Relaxed structures from a DFT study of these cases:
- an O vacancy near the interface of amorphous HfO2 on amorphous InGa3Zn2O8
- an O vacancy with added Cl near the interface of amorphous HfO2 on amorphous InGa3Zn2O8

They can include metastable forms and reference structures, such as a clean host or a free molecule. Learned potentials proposed many of the starting structures, and made any amorphous part.

A periodic cell (ClGa30Hf40In10O159Zn20, charge +1), relaxed in r2SCAN:
260
Lattice="11 0 0 0 11 0 0 0 25.96" pbc="T T T"
O 6.287 8.379 0.009
Ga 0.85 4.846 0.191
O 0.611 1.327 0.36
Ga 1.814 9.345 0.54
O 4.51 5.736 0.723
O 4.293 10.977 0.67
O 0.546 8.034 0.803
O 10.262 5.828 0.946
O 3.452 8.449 0.915
Zn 4.765 1.885 0.972
In 9.725 2.425 1.076
O 7.678 9.956 1.329
Zn 7.269 0.843 1.727
O 1.828 5.506 1.674
O 7.175 5.855 1.705
Zn 7.078 7.961 1.788
In 9.775 9.812 1.819
O 1.03 10.357 1.915
Ga 1.396 1.288 2.105
O 6.21 2.6 2.14
Zn 5.716 4.559 2.078
Ga 4.511 9.755 2.098
O 3.152 2.021 2.161
Ga 0.503 6.767 2.263
O 9.037 7.777 2.318
O 0.589 3.03 2.365
O 9.332 0.852 2.466
O 8.894 3.711 2.533
Ga 8.891 5.593 2.518
In 3.467 6.762 2.452
Zn 2.62 3.838 2.672
O 5.242 8.058 2.864
O 5.775 0.035 3.016
O 1.702 7.838 3.168
O 4.24 4.889 3.358
O 3.336 10.151 3.462
Zn 7.568 2.847 3.607
O 10.582 5.789 3.554
Zn 4.057 1 3.666
Ga 1.495 9.653 3.702
Ga 0.164 4.059 3.875
O 1.169 0.746 4.035
O 10.327 9.623 3.972
O 8.164 6.035 4.283
In 10.088 0.782 4.488
O 1.901 4.267 4.548
In 9.091 7.918 4.474
Ga 6.756 10.62 4.496
Ga 5.502 7.826 4.711
O 7.13 8.853 4.689
O 8.03 0.95 4.939
O 3.504 6.899 4.865
O 10.227 2.944 5.002
O 6.623 3.538 5.075
Ga 3.472 5.042 5.133
O 3.714 1.889 5.276
Ga 7.25 5.152 5.572
O 1.665 9.366 5.581
O 5.904 6.38 5.737
O 5.932 0.187 6.047
In 1.927 1.135 5.982
Zn 5.095 2.865 6.114
Ga 2.818 8.071 6.082
O 9.786 7.864 6.432
O 4.634 8.666 6.365
O 10.819 0.275 6.542
Zn 0.045 9.285 6.663
Ga 7.509 1.113 6.775
Ga 10.463 3.367 6.771
O 4.076 4.475 6.793
Ga 4.775 10.343 7.144
O 1.08 2.594 7.239
O 10.56 5.136 7.168
O 7.967 5.142 7.3
Zn 5.698 7.177 7.437
O 3.07 10.976 7.42
O 6.347 2.338 7.549
O 9.12 2.267 7.549
Ga 9.123 6.595 7.594
O 2.121 7.505 7.695
O 8.318 10.718 7.798
Zn 0.973 5.96 8.016
Ga 9.952 0.595 8.188
O 7.436 7.638 8.189
O 0.472 9.755 8.637
In 7.745 3.537 8.749
Ga 4.221 4.595 8.684
O 5.72 10.442 8.739
Zn 1.786 2.436 8.925
O 4.574 6.602 8.907
Ga 7.502 9.369 8.868
Ga 2.253 10.243 8.905
Zn 5.442 1.498 9.061
O 3.77 2.792 9.128
O 10.276 6.873 9.149
O 2.346 5.396 9.361
Ga 2.913 7.374 9.444
O 5.991 4.522 9.491
O 3.534 9.167 9.687
O 7.365 1.701 9.912
O 2.083 0.683 9.995
O 10.069 0.923 10.022
Ga 10.806 8.649 9.994
O 9.022 9.257 10.09
O 9.126 4.051 10.271
In 6.286 6.483 10.28
O 6.513 8.816 10.502
Ga 9.638 5.785 10.56
O 1.414 7.75 10.604
O 1.075 2.959 10.666
Ga 4.998 9.969 10.67
Ga 8.5 0.679 10.979
O 5.059 0.973 10.964
Ga 1.68 4.662 10.963
O 8.193 6.734 11.074
Zn 0.623 0.442 11.216
In 3.276 2.053 11.195
Zn 6.434 2.379 11.502
O 3.372 4.138 11.572
O 0.082 5.308 11.633
Ga 8.064 8.621 11.658
O 4.927 6.857 11.818
O 0.162 9.588 11.815
In 10.074 3.076 11.969
O 8.209 10.447 12.324
O 8.11 1.901 12.473
Ga 3.964 5.523 12.541
Ga 1.175 8.07 12.501
O 4.784 9.667 12.46
Cl 6.302 4.276 12.638
O 10.907 1.327 12.831
O 2.775 0.928 12.851
O 2.257 6.409 12.901
Zn 5.704 8.121 13.194
O 7.608 8.035 13.33
O 10.652 7.351 13.351
Zn 10.165 10.387 13.372
O 1.289 3.639 13.457
O 9.655 4.198 13.704
Zn 3.473 10.242 13.651
Hf 0.298 5.437 13.811
Hf 1.58 1.851 14.137
O 2.125 8.715 14.055
Hf 7.437 0.78 14.183
O 4.216 5.392 14.377
Zn 8.949 7.426 14.544
O 5.77 2.046 14.736
Hf 3.136 7.105 14.848
O 8.839 10.609 14.921
O 0.41 10.738 14.921
O 4.912 8.051 14.968
Hf 5.293 3.944 15.215
O 8.55 2.125 15.297
O 6.046 10.615 15.287
O 1.622 5.756 15.361
O 3.256 2.643 15.46
O 9.978 5.914 15.51
O 3.103 10.769 15.498
O 7.041 4.933 15.562
Hf 8.899 4.144 15.687
O 0.651 1.972 15.923
Hf 9.973 0.837 16.126
Hf 4.598 0.945 16.151
O 7.92 7.842 16.178
Hf 1.404 9.551 16.236
Hf 6.168 8.871 16.459
O 2.656 7.855 16.653
O 10.911 8.058 16.673
O 10.881 4.061 16.939
Hf 0.523 6.12 17.016
Hf 1.878 3.022 17.189
O 5.186 4.039 17.151
O 10.29 10.37 17.494
O 5.956 1.268 17.625
O 8.385 4.304 17.644
O 5.428 7.235 17.561
Hf 9.117 8.504 17.749
Hf 6.785 5.658 17.819
O 9.489 1.788 17.894
O 3.476 1.851 17.882
O 4.926 9.796 17.889
O 7.524 9.77 17.879
O 2.125 10.183 17.921
O 2.084 4.895 17.984
Hf 3.63 8.169 18.482
O 1.051 1.925 18.661
O 8.186 6.873 18.683
Hf 10.031 3.637 18.846
Hf 5.25 2.85 18.864
O 10.687 5.782 18.865
O 1.625 7.607 19.047
Hf 6.398 10.98 19.235
Hf 10.033 0.408 19.287
Hf 2.645 0.553 19.364
O 6.052 4.796 19.438
O 10.083 8.477 19.552
O 3.796 6.491 19.662
O 6.91 2.115 19.82
Hf 1.732 5.694 19.911
O 4.619 0.975 20.001
O 3.26 9.491 20.113
O 8.328 10.822 20.144
O 8.81 4.521 20.193
O 0.749 10.829 20.199
O 0.657 3.98 20.328
O 4.141 3.466 20.447
Hf 9.42 6.489 20.439
O 9.831 2.095 20.45
Hf 0.908 8.81 20.563
O 6.117 9.761 20.929
O 2.346 1.643 21.174
Hf 4.701 5.353 21.182
Hf 7.616 3.28 21.304
O 0.358 6.812 21.268
O 8.037 7.691 21.323
Hf 0.534 2.349 21.511
O 2.62 5.611 21.731
Hf 8.074 9.631 21.829
Hf 4.351 9.069 21.883
O 10.24 9.497 21.938
Hf 4.19 2.042 22.041
O 6.604 4.911 21.977
O 5.27 7.196 22.017
O 2.264 8.449 22.151
O 9.098 5.675 22.426
O 6.21 2.16 22.511
O 4.215 10.985 22.532
O 4.214 4.003 22.908
Hf 7.216 6.67 22.942
O 8.69 2.818 22.953
O 0.453 3.501 23.125
Hf 1.611 6.767 23.084
O 0.405 0.95 23.22
O 7.185 8.704 23.501
O 8.648 10.768 23.505
Hf 10.642 10.174 23.754
Hf 9.629 4.402 23.889
O 3.159 1.732 24.034
O 0.294 8.213 23.955
O 4.268 8.936 24.022
Hf 7.096 2.196 24.409
O 3.089 6.372 24.401
O 0.297 5.798 24.511
O 5.787 5.967 24.461
Hf 1.246 2.191 24.65
Hf 3.911 10.873 24.568
O 6.055 0.313 24.687
O 8.488 6.532 24.701
Hf 4.124 4.486 24.804
O 1.914 10.292 24.946
O 8.014 3.918 25.081
Hf 7.478 9.964 25.164
O 5.41 3.004 25.4
Hf 10.177 7.363 25.398
Hf 4.63 7.459 25.352
O 10.659 3.497 25.52
O 2.312 3.829 25.475
O 9.588 9.415 25.52
Zn 7.187 5.484 25.806
O 8.193 1.262 25.888

A periodic cell (ClGa30Hf40In10O159Zn20, charge +1), relaxed in r2SCAN:
260
Lattice="11 0 0 0 11 0 0 0 25.96" pbc="T T T"
O 6.265 8.41 0.014
Ga 0.851 4.852 0.187
O 0.615 1.331 0.361
Ga 1.804 9.357 0.537
O 4.502 5.742 0.733
O 4.264 10.983 0.662
O 0.513 8.067 0.823
O 10.263 5.833 0.941
O 3.433 8.452 0.916
Zn 4.767 1.884 0.97
In 9.738 2.428 1.076
O 7.696 9.963 1.32
Zn 7.279 0.851 1.7
O 1.821 5.511 1.675
O 7.172 5.856 1.695
Zn 7.079 7.966 1.775
In 9.789 9.812 1.81
O 1.043 10.368 1.922
Ga 1.404 1.289 2.107
O 6.221 2.604 2.126
Zn 5.71 4.562 2.068
Ga 4.494 9.754 2.082
O 3.156 2.022 2.16
Ga 0.501 6.778 2.264
O 9.033 7.78 2.31
O 0.596 3.031 2.363
O 9.343 0.855 2.461
O 8.907 3.719 2.533
Ga 8.893 5.603 2.498
In 3.459 6.753 2.468
Zn 2.621 3.834 2.68
O 5.227 8.058 2.855
O 5.768 0.037 2.963
O 1.701 7.849 3.164
O 4.24 4.872 3.364
O 3.345 10.146 3.474
Zn 7.572 2.845 3.591
O 10.583 5.797 3.554
Zn 4.057 0.994 3.666
Ga 1.502 9.657 3.714
Ga 0.161 4.064 3.865
O 1.178 0.743 4.045
O 10.326 9.624 3.97
O 8.16 6.05 4.252
Ga 6.757 10.613 4.429
In 10.096 0.782 4.486
In 9.089 7.925 4.465
O 1.893 4.25 4.559
Ga 5.479 7.849 4.697
O 7.123 8.852 4.672
O 8.032 0.928 4.915
O 3.456 6.858 4.863
O 10.239 2.945 5.002
O 6.623 3.528 5.063
Ga 3.47 5.011 5.149
O 3.695 1.914 5.253
Ga 7.215 5.167 5.502
O 1.651 9.341 5.591
O 5.875 6.388 5.699
O 5.884 0.186 5.951
In 1.928 1.153 5.994
Zn 5.093 2.844 6.104
Ga 2.772 8.015 6.088
O 4.593 8.639 6.33
O 9.768 7.868 6.434
O 10.831 0.292 6.543
Ga 7.472 1.034 6.734
Zn 0.029 9.295 6.664
Ga 10.5 3.353 6.767
O 4.104 4.461 6.815
Ga 4.758 10.326 7.083
O 7.926 5.182 7.229
O 1.113 2.612 7.266
O 10.515 5.103 7.257
Zn 5.67 7.167 7.41
O 3.066 10.981 7.421
O 6.337 2.278 7.516
O 9.141 2.264 7.53
Ga 9.103 6.606 7.596
O 2.073 7.44 7.697
O 8.336 10.705 7.772
Zn 0.928 5.911 8.129
Ga 9.948 0.586 8.198
O 7.412 7.608 8.206
In 7.754 3.558 8.553
O 5.796 10.351 8.587
Ga 4.245 4.582 8.719
O 0.427 9.794 8.655
Ga 7.455 9.366 8.839
O 4.56 6.547 8.881
Ga 2.235 10.268 8.912
Zn 1.799 2.485 8.976
Zn 5.526 1.413 9.095
O 3.784 2.809 9.156
O 10.219 6.886 9.174
Ga 2.87 7.336 9.443
O 2.317 5.41 9.482
O 6.067 4.513 9.574
O 3.505 9.115 9.6
O 7.275 1.903 9.935
O 2.045 0.705 10.016
O 9.957 0.935 10.038
Ga 10.739 8.677 10.007
O 8.952 9.291 10.116
In 6.291 6.547 10.243
O 8.906 4.107 10.36
O 6.431 8.777 10.482
Ga 9.57 5.825 10.609
O 1.36 7.81 10.602
O 0.966 3.008 10.652
Ga 4.891 9.847 10.706
O 4.962 0.684 10.777
Ga 8.341 0.813 10.972
Ga 1.69 4.635 11.112
O 8.156 6.799 11.138
Zn 0.542 0.485 11.171
In 3.437 1.97 11.178
Zn 7.154 3.352 11.247
O 3.425 4.056 11.611
O 0.015 5.313 11.646
Ga 7.966 8.735 11.669
O 4.909 6.812 11.785
O 0.104 9.621 11.836
In 10.182 3.089 12.019
O 7.781 10.607 12.231
O 8.265 2.067 12.423
Ga 3.974 5.489 12.545
Ga 1.163 8.08 12.488
O 4.566 9.464 12.457
O 2.239 6.385 12.85
O 2.91 1.016 12.926
O 0.026 1.321 12.875
Cl 6.459 4.554 12.91
Zn 5.677 8.068 13.196
O 1.309 3.729 13.354
O 10.632 7.383 13.358
O 7.587 8.151 13.354
Zn 10.308 10.411 13.43
Zn 3.442 10.256 13.687
O 9.683 4.197 13.766
Hf 0.251 5.49 13.831
Hf 7.415 0.841 14.076
Hf 1.661 1.979 14.113
O 2.08 8.691 14.071
O 4.166 5.362 14.39
Zn 8.94 7.481 14.533
O 5.754 2.071 14.751
Hf 3.123 7.096 14.838
O 8.873 10.692 14.754
O 4.914 8.007 14.986
O 0.423 10.713 15.013
O 8.529 2.155 15.286
Hf 5.258 3.946 15.276
O 6.089 10.633 15.253
O 1.596 5.767 15.356
O 3.254 2.689 15.485
O 9.95 5.947 15.539
O 3.125 10.738 15.534
Hf 8.891 4.157 15.738
O 7.015 4.959 15.697
O 0.646 2.027 15.856
Hf 9.972 0.869 16.085
Hf 4.636 0.901 16.171
O 7.944 7.905 16.16
Hf 1.418 9.518 16.261
Hf 6.168 8.884 16.44
O 2.675 7.821 16.661
O 10.92 8.062 16.715
O 10.867 4.074 16.951
Hf 0.52 6.122 17.036
Hf 1.867 3.012 17.199
O 5.135 4.071 17.21
O 10.203 10.387 17.473
O 5.977 1.29 17.631
O 5.459 7.27 17.604
O 8.39 4.304 17.703
Hf 9.105 8.514 17.766
O 4.887 9.851 17.806
O 3.471 1.835 17.885
O 9.51 1.819 17.865
Hf 6.778 5.651 17.854
O 7.484 9.754 17.902
O 2.081 4.883 17.984
O 2.094 10.153 17.958
Hf 3.648 8.168 18.483
O 1.038 1.883 18.644
O 8.194 6.873 18.688
Hf 5.239 2.846 18.884
Hf 10.033 3.651 18.866
O 10.699 5.782 18.889
O 1.647 7.598 19.059
Hf 6.424 0.001 19.243
Hf 10.062 0.434 19.256
Hf 2.66 0.538 19.367
O 6.085 4.759 19.489
O 10.096 8.47 19.559
O 3.813 6.472 19.655
O 6.917 2.108 19.828
Hf 1.749 5.687 19.919
O 4.628 0.981 20.004
O 3.304 9.492 20.105
O 8.36 10.829 20.127
O 8.837 4.536 20.242
O 0.752 10.83 20.212
O 0.689 3.962 20.327
O 9.84 2.105 20.436
O 4.127 3.472 20.459
Hf 9.43 6.506 20.458
Hf 0.91 8.81 20.56
O 6.132 9.778 20.919
O 2.352 1.629 21.168
Hf 4.707 5.357 21.2
Hf 7.595 3.303 21.298
O 0.369 6.81 21.277
O 8.036 7.704 21.326
Hf 0.539 2.331 21.507
O 2.632 5.625 21.741
Hf 8.088 9.648 21.82
Hf 4.369 9.078 21.884
O 10.247 9.485 21.948
Hf 4.186 2.048 22.049
O 6.606 4.929 22.011
O 5.272 7.208 22.014
O 2.273 8.462 22.142
O 6.204 2.174 22.514
O 9.105 5.719 22.467
O 4.232 10.993 22.536
O 8.691 2.824 22.929
O 4.214 4.009 22.918
Hf 7.216 6.697 22.957
O 0.461 3.497 23.117
Hf 1.618 6.784 23.087
O 0.408 0.955 23.219
O 7.157 8.739 23.485
O 8.653 10.779 23.497
Hf 10.651 10.177 23.756
Hf 9.649 4.387 23.864
O 3.16 1.736 24.03
O 0.314 8.221 23.967
O 4.257 8.939 24.025
Hf 7.096 2.214 24.405
O 3.083 6.377 24.413
O 0.294 5.803 24.507
O 5.777 5.984 24.469
Hf 3.908 10.875 24.567
O 6.057 0.33 24.702
Hf 1.25 2.192 24.651
O 8.451 6.621 24.733
Hf 4.124 4.498 24.812
O 1.903 10.302 24.941
O 8.02 3.947 25.048
Hf 7.482 9.973 25.153
O 5.414 3.018 25.403
Hf 10.177 7.368 25.395
Hf 4.619 7.47 25.363
O 10.661 3.501 25.515
O 2.312 3.832 25.476
O 9.594 9.431 25.508
Zn 7.19 5.497 25.796
O 8.206 1.287 25.878

A periodic cell (ClGa30Hf40In10O159Zn20, net moment 1 μB), relaxed in r2SCAN:
260
Lattice="11 0 0 0 11 0 0 0 25.96" pbc="T T T"
O 6.292 8.393 0.005
Ga 0.854 4.847 0.199
O 0.617 1.325 0.35
Ga 1.817 9.342 0.534
O 4.51 5.736 0.72
O 4.27 10.982 0.652
O 0.573 8.009 0.781
O 10.263 5.821 0.944
O 3.453 8.45 0.91
Zn 4.771 1.883 0.975
In 9.73 2.43 1.074
O 7.689 9.965 1.322
Zn 7.279 0.855 1.706
O 1.83 5.502 1.68
O 7.176 5.859 1.696
Zn 7.089 7.966 1.786
In 9.783 9.825 1.819
O 1.029 10.352 1.902
Ga 1.398 1.285 2.102
O 3.153 2.018 2.148
O 6.23 2.598 2.121
Zn 5.734 4.554 2.103
Ga 4.502 9.754 2.08
Ga 0.505 6.771 2.263
O 9.06 7.787 2.29
O 0.591 3.032 2.351
O 9.34 0.861 2.459
O 8.895 3.712 2.529
Ga 8.897 5.592 2.502
In 3.464 6.753 2.473
Zn 2.633 3.828 2.682
O 5.236 8.059 2.849
O 5.763 0.036 2.962
O 1.699 7.851 3.155
O 4.247 4.875 3.359
O 3.335 10.147 3.452
Zn 7.59 2.81 3.612
O 10.586 5.79 3.553
Zn 4.052 0.99 3.664
Ga 1.494 9.659 3.71
Ga 0.172 4.058 3.866
O 1.18 0.743 4.025
O 10.334 9.63 3.966
O 8.159 6.061 4.24
Ga 6.761 10.621 4.429
In 10.1 0.785 4.495
O 1.904 4.247 4.548
In 9.105 7.927 4.464
Ga 5.494 7.86 4.696
O 7.139 8.859 4.652
O 8.027 0.955 4.902
O 3.451 6.859 4.856
O 10.24 2.948 5
O 6.604 3.546 5.037
O 3.7 1.915 5.246
Ga 3.478 5.014 5.151
Ga 7.217 5.173 5.495
O 1.657 9.349 5.586
O 5.878 6.396 5.694
O 5.898 0.183 5.958
In 1.934 1.149 5.993
Zn 5.098 2.844 6.103
Ga 2.78 8.024 6.086
O 4.603 8.646 6.323
O 9.778 7.874 6.433
O 10.84 0.298 6.542
Ga 7.484 1.038 6.74
Zn 0.04 9.301 6.675
Ga 10.51 3.355 6.769
O 4.11 4.461 6.815
Ga 4.767 10.328 7.092
O 10.516 5.114 7.237
O 7.923 5.189 7.222
O 1.133 2.63 7.258
Zn 5.679 7.17 7.412
O 3.074 10.986 7.428
O 6.345 2.285 7.513
O 9.154 2.267 7.536
Ga 9.109 6.609 7.594
O 2.079 7.459 7.698
O 8.349 10.707 7.774
Zn 0.938 5.92 8.098
Ga 9.96 0.589 8.21
O 7.419 7.612 8.215
In 7.764 3.566 8.552
O 5.804 10.356 8.599
Ga 4.248 4.58 8.719
O 0.431 9.806 8.666
Ga 7.466 9.371 8.848
O 4.568 6.547 8.885
Ga 2.245 10.269 8.92
Zn 1.811 2.457 8.971
Zn 5.531 1.412 9.097
O 3.796 2.8 9.162
O 10.232 6.887 9.174
Ga 2.878 7.339 9.444
O 2.321 5.405 9.455
O 6.074 4.507 9.594
O 3.517 9.118 9.608
O 7.28 1.904 9.932
O 2.065 0.701 10.038
Ga 10.749 8.672 10.01
O 9.954 0.943 10.059
O 8.963 9.295 10.131
In 6.306 6.549 10.242
O 8.912 4.111 10.378
O 6.442 8.779 10.498
O 0.944 2.994 10.641
Ga 9.585 5.831 10.61
O 1.373 7.813 10.617
Ga 4.899 9.847 10.715
O 4.994 0.684 10.803
Ga 8.329 0.81 10.979
Ga 1.679 4.616 11.058
Zn 0.542 0.494 11.173
In 3.462 1.968 11.187
Zn 7.128 3.361 11.234
O 8.171 6.802 11.153
O 3.409 4.068 11.604
O 0.041 5.324 11.649
Ga 7.978 8.73 11.68
O 4.926 6.804 11.795
O 0.121 9.634 11.856
In 10.161 3.088 12.005
O 7.796 10.604 12.254
O 8.242 2.069 12.434
Ga 3.952 5.502 12.539
Ga 1.173 8.1 12.503
O 4.556 9.452 12.465
O 2.93 1.031 12.948
O 0.028 1.336 12.89
Cl 6.481 4.56 12.927
O 2.255 6.429 12.89
Zn 5.682 8.061 13.198
O 1.336 3.745 13.372
O 10.645 7.392 13.373
O 7.59 8.154 13.368
Zn 10.306 10.421 13.435
Zn 3.453 10.265 13.695
O 9.703 4.2 13.768
Hf 0.27 5.495 13.828
Hf 7.423 0.847 14.077
Hf 1.658 1.992 14.108
O 2.082 8.708 14.111
O 4.169 5.364 14.386
Zn 8.951 7.487 14.534
O 5.763 2.084 14.746
Hf 3.134 7.099 14.847
O 8.876 10.7 14.77
O 4.924 8.012 14.996
O 0.42 10.712 15.027
O 8.541 2.164 15.293
Hf 5.276 3.961 15.265
O 6.087 10.644 15.269
O 1.607 5.766 15.367
O 3.268 2.695 15.494
O 9.962 5.955 15.545
O 3.146 10.742 15.55
Hf 8.902 4.167 15.733
O 7.027 4.976 15.702
O 0.658 2.026 15.862
Hf 9.978 0.874 16.094
Hf 4.636 0.935 16.16
O 7.95 7.917 16.163
Hf 1.438 9.52 16.252
Hf 6.173 8.889 16.448
O 2.684 7.816 16.676
O 10.931 8.071 16.721
O 10.877 4.076 16.952
Hf 0.53 6.132 17.037
Hf 1.875 3.017 17.199
O 5.157 4.058 17.205
O 10.192 10.393 17.486
O 5.97 1.279 17.637
O 5.466 7.257 17.601
O 8.4 4.301 17.698
Hf 9.113 8.519 17.767
O 3.474 1.841 17.892
O 9.513 1.821 17.876
Hf 6.786 5.647 17.855
O 4.906 9.821 17.856
O 7.491 9.755 17.911
O 2.09 4.885 17.991
O 2.099 10.161 17.957
Hf 3.658 8.159 18.491
O 1.04 1.892 18.649
O 8.202 6.872 18.685
Hf 5.244 2.843 18.886
Hf 10.04 3.65 18.863
O 10.706 5.781 18.888
O 1.651 7.596 19.063
Hf 6.417 10.989 19.25
Hf 10.058 0.433 19.266
Hf 2.656 0.541 19.369
O 6.085 4.758 19.489
O 10.103 8.471 19.563
O 3.819 6.469 19.665
O 6.919 2.103 19.828
Hf 1.753 5.686 19.923
O 4.625 0.977 20.009
O 3.289 9.487 20.116
O 8.358 10.826 20.137
O 8.834 4.533 20.23
O 0.752 10.831 20.212
O 0.688 3.965 20.331
O 9.835 2.107 20.447
O 4.129 3.47 20.46
Hf 9.437 6.503 20.453
Hf 0.921 8.81 20.564
O 6.135 9.774 20.936
O 2.349 1.636 21.171
Hf 4.712 5.35 21.207
Hf 7.608 3.295 21.298
O 0.375 6.81 21.276
O 8.041 7.7 21.321
Hf 0.535 2.338 21.515
O 2.634 5.619 21.745
Hf 8.099 9.64 21.827
Hf 4.366 9.072 21.89
O 10.255 9.49 21.947
O 6.614 4.919 22.009
O 5.282 7.203 22.015
Hf 4.186 2.045 22.052
O 2.274 8.457 22.155
O 9.114 5.707 22.445
O 6.207 2.166 22.507
O 4.222 10.989 22.532
O 8.688 2.833 22.942
O 4.22 4.007 22.92
Hf 7.229 6.685 22.952
O 0.452 3.503 23.12
Hf 1.617 6.774 23.093
O 0.411 0.954 23.219
O 7.199 8.717 23.499
O 8.665 10.775 23.5
Hf 10.661 10.171 23.762
Hf 9.633 4.407 23.888
O 3.156 1.731 24.028
O 0.295 8.208 23.955
O 4.275 8.937 24.023
Hf 7.096 2.201 24.403
O 3.095 6.38 24.405
O 0.301 5.798 24.514
O 5.791 5.976 24.462
Hf 1.246 2.199 24.649
Hf 3.904 10.871 24.566
O 6.056 0.317 24.683
O 8.484 6.537 24.715
Hf 4.13 4.496 24.82
O 1.904 10.281 24.93
O 8.021 3.917 25.081
Hf 7.489 9.978 25.162
O 5.413 3.005 25.392
Hf 10.179 7.364 25.404
Hf 4.636 7.464 25.364
O 10.663 3.498 25.515
O 2.315 3.833 25.472
O 9.602 9.419 25.516
Zn 7.182 5.477 25.805
O 8.205 1.258 25.866
